Relaxed crystal structures

BaSrMgWO6 (F-43m), relaxed in r2SCAN:
{"group": "F-43m", "cell": {"a": 8.017}, "sites": [["Ba", "4a", 0, 0, 0], ["Sr", "4b", 0.5, 0.5, 0.5], ["Mg", "4c", 0.25, 0.25, 0.25], ["W", "4d", 0.75, 0.75, 0.75], ["O", "24g", 0.5101, 0.25, 0.25]]}

BaSrZr2O6 (I-42m), relaxed in r2SCAN:
{"group": "I-42m", "cell": {"a": 5.85, "c": 8.408}, "sites": [["Ba", "2a", 0, 0, 0], ["Sr", "2b", 0, 0, 0.5], ["Zr", "4d", 0, 0.5, 0.25], ["O", "4c", 0, 0.5, 0], ["O", "8i", 0.2065, 0.2065, 0.2606]]}

BaZr(BO3)2 (R-3), relaxed in r2SCAN:
{"group": "R-3", "cell": {"a": 5.183, "c": 16.954}, "sites": [["Ba", "3a", 0, 0, 0], ["Zr", "3b", 0, 0, 0.5], ["B", "6c", 0, 0, 0.2384], ["O", "18f", 0.2047, 0.9059, 0.24]]}

BaZr2O5 (Cmmm), relaxed in r2SCAN:
{"group": "Cmmm", "cell": {"a": 4.206, "b": 13.355, "c": 4.105}, "sites": [["Ba", "2c", 0.5, 0, 0.5], ["Zr", "4i", 0, 0.1573, 0], ["O", "2a", 0, 0, 0], ["O", "4j", 0, 0.1387, 0.5], ["O", "4i", 0, 0.3217, 0]]}

BaYScZrO6 (R3), relaxed in r2SCAN:
{"group": "R3", "cell": {"a": 5.743, "c": 14.594}, "sites": [["Ba", "3a", 0, 0, 0.755], ["Y", "3a", 0, 0, 0.2847], ["Zr", "3a", 0, 0, -0.0028], ["Sc", "3a", 0, 0, 0.5033], ["O", "9b", 0.3871, 0.0027, 0.244], ["O", "9b", 0.5558, 0.0171, 0.7359]]}

BaYZr2O5N (P1), relaxed in r2SCAN:
{"group": "P1", "cell": {"a": 5.96, "b": 5.968, "c": 5.943, "alpha": 58.37, "beta": 58.37, "gamma": 57.45}, "sites": [["Ba", "1a", 0.755, 0.755, 0.755], ["Y", "1a", 0.2883, 0.2784, 0.2925], ["Zr", "1a", 0.993, 0.9894, 1.0053], ["Zr", "1a", 0.5151, 0.5126, 0.4946], ["N", "1a", 0.6423, 0.8502, 0.243], ["O", "1a", 0.2607, 0.6227, 0.8573], ["O", "1a", 0.8667, 0.2254, 0.6293], ["O", "1a", 0.287, 0.2002, 0.7142], ["O", "1a", 0.7234, 0.2949, 0.1951], ["O", "1a", 0.2028, 0.7181, 0.2921]]}

BaCaZr2O6 (R3), relaxed in r2SCAN:
{"group": "R3", "cell": {"a": 5.808, "c": 14.496}, "sites": [["Ba", "3a", 0, 0, 0.755], ["Ca", "3a", 0, 0, 0.28], ["Zr", "3a", 0, 0, 0.0015], ["Zr", "3a", 0, 0, 0.5052], ["O", "9b", 0.412, 0.0012, 0.2476], ["O", "9b", 0.5498, 0.0123, 0.7428]]}
